Relaxed structures from a DFT study of MoBr adsorbed on Mo(110)

They can include metastable forms and reference structures, such as a clean host or a free molecule. Learned potentials proposed many of the starting structures, and made any amorphous part.

A slab (BrMo65), relaxed in rev-vdW-DF2 with the first 32 atoms held:
66
Lattice="10.9074 0 0 -3.6358 10.2836 0 0 0 22.5" pbc="T T F"
Mo 0 0 6
Mo 2.727 0 6
Mo 5.454 0 6
Mo 8.181 0 6
Mo -0.909 2.571 6
Mo 1.818 2.571 6
Mo 4.545 2.571 6
Mo 7.272 2.571 6
Mo -1.818 5.142 6
Mo 0.909 5.142 6
Mo 3.636 5.142 6
Mo 6.363 5.142 6
Mo -2.727 7.713 6
Mo 0 7.713 6
Mo 2.727 7.713 6
Mo 5.454 7.713 6
Mo 0.909 1.285 8.226
Mo 3.636 1.285 8.226
Mo 6.363 1.285 8.226
Mo 9.089 1.285 8.226
Mo 0 3.856 8.226
Mo 2.727 3.856 8.226
Mo 5.454 3.856 8.226
Mo 8.181 3.856 8.226
Mo -0.909 6.427 8.226
Mo 1.818 6.427 8.226
Mo 4.545 6.427 8.226
Mo 7.272 6.427 8.226
Mo -1.818 8.998 8.226
Mo 0.909 8.998 8.226
Mo 3.636 8.998 8.226
Mo 6.363 8.998 8.226
Mo 2.75 0.027 10.435
Mo 6.349 5.106 10.434
Mo -2.721 7.714 10.436
Mo 0.009 0.009 10.454
Mo 1.816 2.579 10.45
Mo 4.545 2.571 10.467
Mo 7.264 2.559 10.452
Mo 9.992 2.578 10.472
Mo 3.626 5.143 10.461
Mo 9.084 5.136 10.489
Mo 0.892 5.152 10.484
Mo 0.003 7.73 10.46
Mo 2.724 7.712 10.461
Mo 5.449 7.703 10.465
Mo 1.828 10.278 10.468
Mo 4.55 10.282 10.465
Mo 0.874 1.307 12.618
Mo 3.625 1.273 12.569
Mo 6.364 1.282 12.6
Mo 9.097 1.256 12.603
Mo 0.093 3.793 12.643
Mo 2.734 3.859 12.604
Mo 5.483 3.873 12.584
Mo 1.809 6.433 12.606
Mo 4.507 6.45 12.614
Mo 7.223 6.442 12.615
Mo -1.81 9.002 12.622
Mo 0.939 8.981 12.618
Mo 3.64 9.001 12.625
Mo 8.153 3.868 12.653
Mo -0.943 6.456 12.741
Mo 6.333 9.03 12.692
Mo 8.078 7.802 14.402
Br -1.189 4.617 14.761

A slab (BrMo65), relaxed in rev-vdW-DF2 with the first 32 atoms held:
66
Lattice="10.9074 0 0 -3.6358 10.2836 0 0 0 22.5" pbc="T T F"
Mo 0 0 6
Mo 2.727 0 6
Mo 5.454 0 6
Mo 8.181 0 6
Mo -0.909 2.571 6
Mo 1.818 2.571 6
Mo 4.545 2.571 6
Mo 7.272 2.571 6
Mo -1.818 5.142 6
Mo 0.909 5.142 6
Mo 3.636 5.142 6
Mo 6.363 5.142 6
Mo -2.727 7.713 6
Mo 0 7.713 6
Mo 2.727 7.713 6
Mo 5.454 7.713 6
Mo 0.909 1.285 8.226
Mo 3.636 1.285 8.226
Mo 6.363 1.285 8.226
Mo 9.089 1.285 8.226
Mo 0 3.856 8.226
Mo 2.727 3.856 8.226
Mo 5.454 3.856 8.226
Mo 8.181 3.856 8.226
Mo -0.909 6.427 8.226
Mo 1.818 6.427 8.226
Mo 4.545 6.427 8.226
Mo 7.272 6.427 8.226
Mo -1.818 8.998 8.226
Mo 0.909 8.998 8.226
Mo 3.636 8.998 8.226
Mo 6.363 8.998 8.226
Mo 4.553 2.598 10.436
Mo 8.158 7.696 10.436
Mo -0.901 10.278 10.446
Mo 5.455 0.011 10.466
Mo -0.903 2.567 10.465
Mo 1.824 2.577 10.469
Mo 7.278 2.564 10.472
Mo -1.81 5.138 10.472
Mo 0.914 5.142 10.461
Mo 6.363 5.142 10.47
Mo 3.629 5.15 10.461
Mo -0.01 7.708 10.466
Mo 2.722 7.716 10.47
Mo 5.444 7.717 10.461
Mo 4.547 10.279 10.461
Mo 7.268 10.277 10.469
Mo 3.63 1.284 12.636
Mo 6.404 1.294 12.59
Mo 9.116 1.294 12.623
Mo 0.001 3.829 12.623
Mo 5.439 3.849 12.579
Mo 2.699 3.875 12.62
Mo 8.179 3.857 12.605
Mo -0.903 6.386 12.59
Mo 1.834 6.404 12.614
Mo 4.553 6.422 12.601
Mo 7.274 6.444 12.579
Mo -1.818 9.005 12.636
Mo 3.663 8.991 12.614
Mo 6.335 9.019 12.62
Mo 0.877 1.308 12.668
Mo 0.939 8.977 12.723
Mo -0.71 10.143 14.435
Br 1.332 8.699 15.327

A slab (BrMo65), relaxed in rev-vdW-DF2 with the first 32 atoms held:
66
Lattice="10.9074 0 0 -3.6358 10.2836 0 0 0 22.5" pbc="T T F"
Mo 0 0 6
Mo 2.727 0 6
Mo 5.454 0 6
Mo 8.181 0 6
Mo -0.909 2.571 6
Mo 1.818 2.571 6
Mo 4.545 2.571 6
Mo 7.272 2.571 6
Mo -1.818 5.142 6
Mo 0.909 5.142 6
Mo 3.636 5.142 6
Mo 6.363 5.142 6
Mo -2.727 7.713 6
Mo 0 7.713 6
Mo 2.727 7.713 6
Mo 5.454 7.713 6
Mo 0.909 1.285 8.226
Mo 3.636 1.285 8.226
Mo 6.363 1.285 8.226
Mo 9.089 1.285 8.226
Mo 0 3.856 8.226
Mo 2.727 3.856 8.226
Mo 5.454 3.856 8.226
Mo 8.181 3.856 8.226
Mo -0.909 6.427 8.226
Mo 1.818 6.427 8.226
Mo 4.545 6.427 8.226
Mo 7.272 6.427 8.226
Mo -1.818 8.998 8.226
Mo 0.909 8.998 8.226
Mo 3.636 8.998 8.226
Mo 6.363 8.998 8.226
Mo 2.745 0.025 10.433
Mo 9.995 2.553 10.439
Mo 6.345 5.116 10.433
Mo -2.726 7.712 10.441
Mo 2.742 7.722 10.439
Mo 0.01 0.009 10.462
Mo 1.805 2.582 10.47
Mo 4.54 2.575 10.466
Mo 7.278 2.564 10.467
Mo -1.815 5.131 10.479
Mo 0.9 5.148 10.476
Mo 3.621 5.15 10.47
Mo 0.011 7.713 10.479
Mo 5.448 7.7 10.462
Mo 1.826 10.28 10.467
Mo 4.552 10.278 10.467
Mo 0.875 1.318 12.616
Mo 3.621 1.273 12.585
Mo 6.363 1.285 12.599
Mo 9.092 1.272 12.618
Mo 2.793 3.809 12.612
Mo 8.195 3.818 12.597
Mo 0.014 3.857 12.639
Mo 5.46 3.874 12.585
Mo 1.822 6.413 12.639
Mo 4.503 6.448 12.617
Mo 7.256 6.413 12.631
Mo -1.81 9.017 12.631
Mo 0.95 8.997 12.597
Mo 3.65 9 12.618
Mo -0.981 6.478 12.719
Mo 6.348 9.008 12.693
Mo 8.027 7.821 14.417
Br 0.42 5.488 14.753

A slab (BrMo65), relaxed in rev-vdW-DF2 with the first 32 atoms held:
66
Lattice="10.9074 0 0 -3.6358 10.2836 0 0 0 22.5" pbc="T T F"
Mo 0 0 6
Mo 2.727 0 6
Mo 5.454 0 6
Mo 8.181 0 6
Mo -0.909 2.571 6
Mo 1.818 2.571 6
Mo 4.545 2.571 6
Mo 7.272 2.571 6
Mo -1.818 5.142 6
Mo 0.909 5.142 6
Mo 3.636 5.142 6
Mo 6.363 5.142 6
Mo -2.727 7.713 6
Mo 0 7.713 6
Mo 2.727 7.713 6
Mo 5.454 7.713 6
Mo 0.909 1.285 8.226
Mo 3.636 1.285 8.226
Mo 6.363 1.285 8.226
Mo 9.089 1.285 8.226
Mo 0 3.856 8.226
Mo 2.727 3.856 8.226
Mo 5.454 3.856 8.226
Mo 8.181 3.856 8.226
Mo -0.909 6.427 8.226
Mo 1.818 6.427 8.226
Mo 4.545 6.427 8.226
Mo 7.272 6.427 8.226
Mo -1.818 8.998 8.226
Mo 0.909 8.998 8.226
Mo 3.636 8.998 8.226
Mo 6.363 8.998 8.226
Mo 3.662 5.16 10.45
Mo 7.248 10.25 10.429
Mo 5.444 0.009 10.467
Mo 8.164 0.005 10.46
Mo 1.824 2.587 10.45
Mo 4.54 2.582 10.482
Mo 7.271 2.576 10.464
Mo 9.998 2.555 10.461
Mo -1.811 5.135 10.468
Mo 6.384 5.144 10.451
Mo 0.932 5.152 10.458
Mo -2.721 7.704 10.463
Mo -0.001 7.714 10.456
Mo 2.722 7.724 10.462
Mo 5.448 7.71 10.471
Mo -0.916 10.273 10.457
Mo 0.877 1.224 12.598
Mo 6.4 1.249 12.605
Mo 9.084 1.312 12.638
Mo 5.488 3.83 12.636
Mo 8.169 3.863 12.622
Mo -0.915 6.438 12.616
Mo 4.538 6.445 12.571
Mo 7.272 6.427 12.602
Mo 1.799 6.455 12.605
Mo -1.798 8.951 12.623
Mo 0.894 9.035 12.607
Mo 3.635 9.002 12.608
Mo 6.373 9.006 12.575
Mo 3.614 1.272 12.675
Mo -0.009 3.88 12.687
Mo 2.698 3.92 12.676
Mo 1.412 2.687 14.425
Br 4.095 3.008 14.89

A slab (BrMo65), relaxed in rev-vdW-DF2 with the first 32 atoms held:
66
Lattice="10.9074 0 0 -3.6358 10.2836 0 0 0 22.5" pbc="T T F"
Mo 0 0 6
Mo 2.727 0 6
Mo 5.454 0 6
Mo 8.181 0 6
Mo -0.909 2.571 6
Mo 1.818 2.571 6
Mo 4.545 2.571 6
Mo 7.272 2.571 6
Mo -1.818 5.142 6
Mo 0.909 5.142 6
Mo 3.636 5.142 6
Mo 6.363 5.142 6
Mo -2.727 7.713 6
Mo 0 7.713 6
Mo 2.727 7.713 6
Mo 5.454 7.713 6
Mo 0.909 1.285 8.226
Mo 3.636 1.285 8.226
Mo 6.363 1.285 8.226
Mo 9.089 1.285 8.226
Mo 0 3.856 8.226
Mo 2.727 3.856 8.226
Mo 5.454 3.856 8.226
Mo 8.181 3.856 8.226
Mo -0.909 6.427 8.226
Mo 1.818 6.427 8.226
Mo 4.545 6.427 8.226
Mo 7.272 6.427 8.226
Mo -1.818 8.998 8.226
Mo 0.909 8.998 8.226
Mo 3.636 8.998 8.226
Mo 6.363 8.998 8.226
Mo 9.972 2.553 10.45
Mo 0.902 5.125 10.45
Mo 2.751 7.747 10.429
Mo 5.448 0.008 10.463
Mo 8.186 0.003 10.471
Mo 1.795 2.561 10.458
Mo 4.538 2.578 10.468
Mo 7.251 2.569 10.45
Mo -1.813 5.131 10.483
Mo 6.364 5.137 10.464
Mo 3.637 5.158 10.461
Mo -2.716 7.703 10.467
Mo 0.007 7.724 10.457
Mo 5.471 7.707 10.46
Mo -3.63 10.272 10.462
Mo -0.908 10.282 10.455
Mo 0.928 1.258 12.605
Mo 3.642 1.273 12.617
Mo 6.362 1.285 12.602
Mo 9.097 1.268 12.571
Mo 5.467 3.848 12.622
Mo 8.145 3.881 12.636
Mo 4.55 6.401 12.638
Mo 1.849 6.487 12.597
Mo 7.234 6.463 12.606
Mo -1.802 8.959 12.608
Mo 0.888 9.045 12.622
Mo 3.626 8.989 12.575
Mo 6.364 8.994 12.608
Mo 0.032 3.793 12.677
Mo 2.736 3.832 12.687
Mo -0.89 6.442 12.676
Mo 1.32 5.024 14.426
Br -1.368 4.711 14.886
